Relaxed surfaces of GeTaW2 (P4/nmm)

Miller indices refer to the conventional cell with roughly a = 3.2 Å, c = 12.2 Å. A slab's termination, or an adsorbate's site, needn't be the most stable one. Unless it was free, the lattice is the bulk crystal's, which may come from another functional.

A (001) slab (2 Ge, 2 Ta and 4 W atoms), relaxed in r2SCAN:
8
Lattice="3.2497 0 0 0 3.2497 0 0 0 25.5302" pbc="T T F"
Ge 2.437 2.437 7.556
Ta 0.812 0.812 8.865
W 2.437 2.437 10.444
W 0.812 0.812 11.996
W 2.437 2.437 13.535
W 0.812 0.812 15.086
Ta 2.437 2.437 16.665
Ge 0.812 0.812 17.975
